Relaxed structures from a DFT study of an ordered monolayer of the thiol C2H6S (R-SH → RS* + ½ H2, R = ethyl) on bare Ni(111)

They can include metastable forms, forms that only their symmetry keeps from distorting, and reference structures, such as a clean host or a free molecule. Many lattices were held, and may come from another functional. Learned potentials proposed many of the starting structures, and made any amorphous part.

A slab (4 C, 10 H, 28 Ni and 2 S atoms, net moment 17.2 μB), relaxed in rev-vdW-DF2 with the first 14 atoms held:
44
Lattice="-8.576 -2.122 0 0 -4.244 0 0 0 30" pbc="T T F"
Ni -6.126 -4.951 1
Ni -3.675 -4.951 1
Ni -7.351 -2.829 1
Ni -4.901 -2.829 1
Ni -2.45 -2.829 1
Ni 0 -2.829 1
Ni -1.225 -0.707 1
Ni -7.351 -5.659 3.001
Ni -6.126 -3.537 3.001
Ni -3.675 -3.537 3.001
Ni -1.225 -3.537 3.001
Ni -4.901 -1.415 3.001
Ni -2.45 -1.415 3.001
Ni 0 -1.415 3.001
Ni -7.355 -4.256 5.024
Ni -4.91 -4.241 5.018
Ni -2.451 -4.248 5.011
Ni -0.005 -4.242 5.013
Ni -6.121 -2.12 5.027
Ni -3.684 -2.129 5.018
Ni -1.225 -2.11 5.03
Ni -3.668 -4.975 6.989
Ni -7.342 -2.837 6.961
Ni -2.46 -2.813 7
Ni -6.113 -4.981 7.086
Ni -8.54 -4.944 7.065
Ni -4.869 -2.852 7.101
Ni -1.223 -0.715 7.088
S -1.026 -3.59 8.779
S -5.506 -3.929 8.883
H -3.632 -1.219 9.315
H -7.744 -2.8 9.624
C -4.181 -4.721 9.925
C -8.445 -2.104 10.105
H -3.482 -3.908 10.178
H -7.881 -5.464 10.445
H -1.245 -1.493 10.824
H -5.454 -1.957 10.873
C -4.802 -5.36 11.157
C -0.661 -0.644 11.217
H -5.401 -4.632 11.728
H -1.355 -4.182 11.701
H -4.008 -1.499 11.821
H -8.548 -3.149 11.99

A slab (4 C, 10 H, 28 Ni and 2 S atoms, net moment 17.3 μB), relaxed in rev-vdW-DF2 with the first 14 atoms held:
44
Lattice="4.9006 4.244 0 -6.1257 2.122 0 0 0 30" pbc="T T F"
Ni -2.45 1.415 1
Ni 0 1.415 1
Ni -3.675 3.537 1
Ni -1.225 3.537 1
Ni 1.225 3.537 1
Ni 3.675 3.537 1
Ni 0 5.659 1
Ni -1.225 0.707 3.001
Ni -4.901 2.829 3.001
Ni -2.45 2.829 3.001
Ni 0 2.829 3.001
Ni 2.45 2.829 3.001
Ni -1.225 4.951 3.001
Ni 1.225 4.951 3.001
Ni 0.003 0.008 5.014
Ni -3.674 2.12 5.017
Ni -1.219 2.135 5.025
Ni 1.235 2.128 5.004
Ni -2.447 4.243 5.036
Ni 0.004 4.248 5.025
Ni 2.463 4.239 5.037
Ni -2.435 1.406 6.997
Ni -0.004 1.428 7.026
Ni 0.044 5.689 7.036
Ni -3.642 3.504 7.063
Ni -1.242 3.502 7.083
Ni 1.245 3.584 7.054
Ni 3.689 3.564 7.077
S 1.178 2.172 8.699
S -1.244 4.914 8.746
H -0.36 0.878 10.015
H -0.786 2.603 9.998
C 0.036 1.89 10.148
H 3.125 3.551 10.233
H -2.819 3.905 10.244
C -2.272 4.854 10.314
C 0.756 2.072 11.474
H 1.177 3.084 11.571
H -4.546 3.472 11.59
C -1.429 4.944 11.574
H -0.743 5.802 11.555
H -0.83 4.039 11.729
H 0.052 1.911 12.309
H -2.092 5.062 12.45

A slab (28 Ni atoms, net moment 17.9 μB), relaxed in rev-vdW-DF2 with the first 14 atoms held:
28
Lattice="4.9006 4.244 0 -6.1257 2.122 0 0 0 30" pbc="T T F"
Ni -2.45 1.415 1
Ni 0 1.415 1
Ni -3.675 3.537 1
Ni -1.225 3.537 1
Ni 1.225 3.537 1
Ni 3.675 3.537 1
Ni 0 5.659 1
Ni -1.225 0.707 3.001
Ni -4.901 2.829 3.001
Ni -2.45 2.829 3.001
Ni 0 2.829 3.001
Ni 2.45 2.829 3.001
Ni -1.225 4.951 3.001
Ni 1.225 4.951 3.001
Ni -0.001 0.004 5.023
Ni -3.677 2.126 5.023
Ni -1.225 2.126 5.023
Ni 1.225 2.126 5.024
Ni -2.452 4.248 5.023
Ni -0.001 4.247 5.023
Ni 2.451 4.248 5.024
Ni -2.451 1.422 7.028
Ni -0.001 1.42 7.029
Ni -3.677 3.544 7.03
Ni -1.225 3.541 7.029
Ni 1.227 3.543 7.029
Ni 3.675 3.542 7.03
Ni -0.002 5.664 7.028

A slab (4 C, 10 H, 28 Ni and 2 S atoms, net moment 17.1 μB), relaxed in rev-vdW-DF2 with the first 14 atoms held:
44
Lattice="-8.576 -2.122 0 0 -4.244 0 0 0 30" pbc="T T F"
Ni -6.126 -4.951 1
Ni -3.675 -4.951 1
Ni -7.351 -2.829 1
Ni -4.901 -2.829 1
Ni -2.45 -2.829 1
Ni 0 -2.829 1
Ni -1.225 -0.707 1
Ni -7.351 -5.659 3.001
Ni -6.126 -3.537 3.001
Ni -3.675 -3.537 3.001
Ni -1.225 -3.537 3.001
Ni -4.901 -1.415 3.001
Ni -2.45 -1.415 3.001
Ni 0 -1.415 3.001
Ni -4.898 -4.258 5.033
Ni -7.352 -4.24 5.028
Ni -2.458 -4.238 5.031
Ni -8.573 -2.122 5.017
Ni -6.123 -2.128 5.003
Ni -3.667 -2.123 5.01
Ni -1.221 -2.133 5.029
Ni -6.121 -4.965 7.037
Ni -4.899 -2.857 6.982
Ni -1.23 -0.699 6.966
Ni -3.696 -4.96 7.088
Ni -7.317 -2.851 7.054
Ni -2.436 -2.84 7.088
Ni -0.022 -2.789 7.072
S -7.455 -5.661 8.762
S -3.297 -1.928 8.861
H -1.357 -0.503 9.321
H -5.514 -4.307 9.467
C -6.419 -4.665 9.984
C -2.125 -0.976 9.957
H -7.061 -3.8 10.206
H -2.746 -4.415 10.382
H -0.872 -2.634 10.572
H -5.394 -2.064 10.957
C -1.501 -1.853 11.026
C -6.091 -5.494 11.21
H -6.996 -5.931 11.663
H -2.267 -2.338 11.652
H -0.865 -1.236 11.685
H -5.607 -4.852 11.967

A slab (28 Ni atoms, net moment 17.9 μB), relaxed in rev-vdW-DF2 with the first 14 atoms held:
28
Lattice="-8.576 -2.122 0 0 -4.244 0 0 0 30" pbc="T T F"
Ni -6.126 -4.951 1
Ni -3.675 -4.951 1
Ni -7.351 -2.829 1
Ni -4.901 -2.829 1
Ni -2.45 -2.829 1
Ni 0 -2.829 1
Ni -1.225 -0.707 1
Ni -7.351 -5.659 3.001
Ni -6.126 -3.537 3.001
Ni -3.675 -3.537 3.001
Ni -1.225 -3.537 3.001
Ni -4.901 -1.415 3.001
Ni -2.45 -1.415 3.001
Ni 0 -1.415 3.001
Ni -7.353 -4.246 5.023
Ni -4.903 -4.246 5.022
Ni -2.452 -4.245 5.022
Ni -6.127 -2.124 5.022
Ni -3.678 -2.124 5.022
Ni -1.227 -2.123 5.023
Ni -0.001 -0.001 5.023
Ni -6.13 -4.953 7.027
Ni -3.68 -4.953 7.026
Ni -7.354 -2.831 7.027
Ni -4.905 -2.831 7.026
Ni -2.454 -2.83 7.027
Ni -0.003 -2.831 7.028
Ni -1.228 -0.708 7.028

A slab (2 C, 5 H, 16 Ni and 1 S atoms, net moment 10.1 μB), relaxed in rev-vdW-DF2 with the first 8 atoms held:
24
Lattice="-2.4503 4.244 0 -4.9006 0 0 0 0 30" pbc="T T F"
Ni -4.901 1.415 1
Ni -2.45 1.415 1
Ni -6.126 3.537 1
Ni -3.675 3.537 1
Ni -3.675 0.707 3.001
Ni -1.225 0.707 3.001
Ni -4.901 2.829 3.001
Ni -2.45 2.829 3.001
Ni -2.449 0.002 5.045
Ni -6.124 2.121 5.005
Ni -3.673 2.122 5.011
Ni -2.449 4.236 5.016
Ni -4.9 1.402 6.974
Ni -2.447 1.411 7.046
Ni -6.083 3.534 7.06
Ni -3.719 3.539 7.071
S -2.477 2.883 8.722
H -2.431 0.647 9.732
H -4.844 1.398 9.731
C -2.733 1.634 10.113
C -4.177 1.671 10.564
H -2.037 1.958 10.902
H -4.46 2.675 10.919
H -4.34 0.949 11.384

A slab (16 Ni atoms, net moment 10.1 μB), relaxed in rev-vdW-DF2 with the first 8 atoms held:
16
Lattice="-2.4503 4.244 0 -4.9006 0 0 0 0 30" pbc="T T F"
Ni -4.901 1.415 1
Ni -2.45 1.415 1
Ni -6.126 3.537 1
Ni -3.675 3.537 1
Ni -3.675 0.707 3.001
Ni -1.225 0.707 3.001
Ni -4.901 2.829 3.001
Ni -2.45 2.829 3.001
Ni -2.45 0 5.017
Ni 0 0 5.017
Ni -3.675 2.122 5.017
Ni -1.225 2.123 5.016
Ni -4.902 1.414 7.021
Ni -2.451 1.414 7.022
Ni -6.127 3.536 7.021
Ni -3.677 3.536 7.021

A slab (2 C, 5 H, 16 Ni and 1 S atoms, net moment 9.8 μB), relaxed in rev-vdW-DF2 with the first 8 atoms held:
24
Lattice="-4.9006 0 0 0 -4.244 0 0 0 30" pbc="T T F"
Ni -2.45 -2.829 1
Ni 0 -2.829 1
Ni -3.675 -0.707 1
Ni -1.225 -0.707 1
Ni -3.675 -3.537 3.001
Ni -1.225 -3.537 3.001
Ni -2.45 -1.415 3.001
Ni 0 -1.415 3.001
Ni -4.897 -4.238 5.006
Ni -2.45 -4.241 5.004
Ni -3.674 -2.114 5.033
Ni -1.223 -2.128 5.028
Ni -3.674 -0.706 7.043
Ni -1.227 -0.719 6.98
Ni -2.414 -2.819 7.053
Ni -0.045 -2.821 7.07
S -3.718 -3.527 8.706
H -0.995 -1.211 9.557
H -3.449 -1.213 10.149
C -4.056 -0.3 10.248
H -1.222 -3.914 10.43
C -0.631 -0.599 10.402
H -3.667 -3.928 11.074
H -0.809 -1.158 11.339

A slab (2 C, 5 H, 16 Ni and 1 S atoms, net moment 10.1 μB), relaxed in rev-vdW-DF2 with the first 8 atoms held:
24
Lattice="-2.4503 4.244 0 -4.9006 0 0 0 0 30" pbc="T T F"
Ni -4.901 1.415 1
Ni -2.45 1.415 1
Ni -6.126 3.537 1
Ni -3.675 3.537 1
Ni -3.675 0.707 3.001
Ni -1.225 0.707 3.001
Ni -4.901 2.829 3.001
Ni -2.45 2.829 3.001
Ni -3.674 2.124 5.014
Ni -1.227 2.123 5.008
Ni -2.451 4.238 5.017
Ni -2.451 0.002 5.051
Ni -4.904 1.405 6.979
Ni -2.452 1.412 7.06
Ni -6.09 3.538 7.064
Ni -3.726 3.544 7.081
S -2.494 2.868 8.725
H -4.898 1.379 9.741
H -2.477 0.704 9.864
C -2.808 1.706 10.177
C -4.269 1.746 10.568
H -4.588 2.77 10.819
H -2.151 2.088 10.974
H -4.445 1.101 11.448

A slab (16 Ni atoms, net moment 9.9 μB), relaxed in rev-vdW-DF2 with the first 8 atoms held:
16
Lattice="-4.9006 0 0 0 -4.244 0 0 0 30" pbc="T T F"
Ni -2.45 -2.829 1
Ni 0 -2.829 1
Ni -3.675 -0.707 1
Ni -1.225 -0.707 1
Ni -3.675 -3.537 3.001
Ni -1.225 -3.537 3.001
Ni -2.45 -1.415 3.001
Ni 0 -1.415 3.001
Ni -4.899 -4.241 5.02
Ni -2.449 -4.242 5.02
Ni -3.674 -2.119 5.022
Ni -1.224 -2.12 5.021
Ni -4.898 -2.829 7.025
Ni -2.449 -2.829 7.024
Ni -3.673 -0.706 7.024
Ni -1.224 -0.706 7.023

A slab (2 C, 5 H, 20 Ni and 1 S atoms, net moment 12.3 μB), relaxed in rev-vdW-DF2 with the first 10 atoms held:
28
Lattice="-6.1257 2.122 0 0 -4.244 0 0 0 30" pbc="T T F"
Ni -2.45 -2.829 1
Ni 0 -2.829 1
Ni -3.675 -0.707 1
Ni -1.225 -0.707 1
Ni -4.901 1.415 1
Ni -1.225 -3.537 3.001
Ni -4.901 -1.415 3.001
Ni -2.45 -1.415 3.001
Ni 0 -1.415 3.001
Ni -3.675 0.707 3.001
Ni -0.001 -4.242 5.015
Ni -3.666 -2.125 5.023
Ni -1.224 -2.115 5.043
Ni -4.909 -0.005 5.019
Ni -2.445 0.004 5.015
Ni -3.684 -0.713 6.997
Ni -4.9 1.41 7
Ni -2.513 -2.819 7.079
Ni -6.069 -0.696 7.066
Ni -1.226 -0.707 7.063
S -1.279 -3.51 8.707
H -3.506 -1.168 9.564
H -1.087 -1.102 10.266
C -1.709 -0.194 10.286
H -3.796 0.422 10.316
C -3.191 -0.497 10.383
H -1.362 0.472 11.092
H -3.414 -0.994 11.344

A slab (2 C, 5 H, 20 Ni and 1 S atoms, net moment 12.3 μB), relaxed in rev-vdW-DF2 with the first 10 atoms held:
28
Lattice="-6.1257 2.122 0 0 -4.244 0 0 0 30" pbc="T T F"
Ni -2.45 -2.829 1
Ni 0 -2.829 1
Ni -3.675 -0.707 1
Ni -1.225 -0.707 1
Ni -4.901 1.415 1
Ni -1.225 -3.537 3.001
Ni -4.901 -1.415 3.001
Ni -2.45 -1.415 3.001
Ni 0 -1.415 3.001
Ni -3.675 0.707 3.001
Ni -3.687 -2.131 5.022
Ni -1.225 -2.121 5.027
Ni -4.904 -0.003 5.01
Ni -2.442 -0.008 5.028
Ni -0.006 0 5.034
Ni -2.476 -2.818 6.998
Ni -3.664 -0.709 6.996
Ni -6.104 -0.733 7.054
Ni -1.274 -0.661 7.093
Ni -4.877 1.412 7.06
S -0.024 -1.356 8.715
H -3.414 -2.323 9.581
H -5.735 -1.586 10.139
C -5.453 1.599 10.247
H -3.678 0.337 10.349
C -3.955 -2.841 10.391
H -6.02 1.151 11.079
H -3.614 -2.434 11.359

A slab (2 C, 5 H, 20 Ni and 1 S atoms, net moment 12.4 μB), relaxed in rev-vdW-DF2 with the first 10 atoms held:
28
Lattice="-6.1257 2.122 0 0 -4.244 0 0 0 30" pbc="T T F"
Ni -2.45 -2.829 1
Ni 0 -2.829 1
Ni -3.675 -0.707 1
Ni -1.225 -0.707 1
Ni -4.901 1.415 1
Ni -1.225 -3.537 3.001
Ni -4.901 -1.415 3.001
Ni -2.45 -1.415 3.001
Ni 0 -1.415 3.001
Ni -3.675 0.707 3.001
Ni -3.665 -2.127 5.031
Ni -1.237 -2.112 5.042
Ni -4.904 -0.006 5.006
Ni -2.447 0.005 5.024
Ni -0.006 -0.005 5.016
Ni -6.114 -0.704 6.992
Ni -3.704 -0.723 7.009
Ni -4.909 1.409 7.002
Ni -2.484 -2.83 7.121
Ni -1.21 -0.713 7.098
S -1.94 0.262 8.897
H -0.2 -2.305 9.279
H -5.15 -2.371 9.749
C -0.662 -3.077 9.919
C -5.741 -1.864 10.533
H -1.266 -2.56 10.683
H -5.041 -1.26 11.136
H -0.062 -0.504 11.19

A slab (20 Ni atoms, net moment 12.9 μB), relaxed in rev-vdW-DF2 with the first 10 atoms held:
20
Lattice="-6.1257 2.122 0 0 -4.244 0 0 0 30" pbc="T T F"
Ni -2.45 -2.829 1
Ni 0 -2.829 1
Ni -3.675 -0.707 1
Ni -1.225 -0.707 1
Ni -4.901 1.415 1
Ni -1.225 -3.537 3.001
Ni -4.901 -1.415 3.001
Ni -2.45 -1.415 3.001
Ni 0 -1.415 3.001
Ni -3.675 0.707 3.001
Ni -3.679 -2.122 5.022
Ni -1.229 -2.121 5.022
Ni -4.904 0 5.022
Ni -2.454 0.001 5.022
Ni -0.004 0 5.021
Ni -2.454 -2.828 7.026
Ni -0.005 -2.829 7.026
Ni -3.68 -0.707 7.025
Ni -1.229 -0.707 7.026
Ni -4.904 1.415 7.025
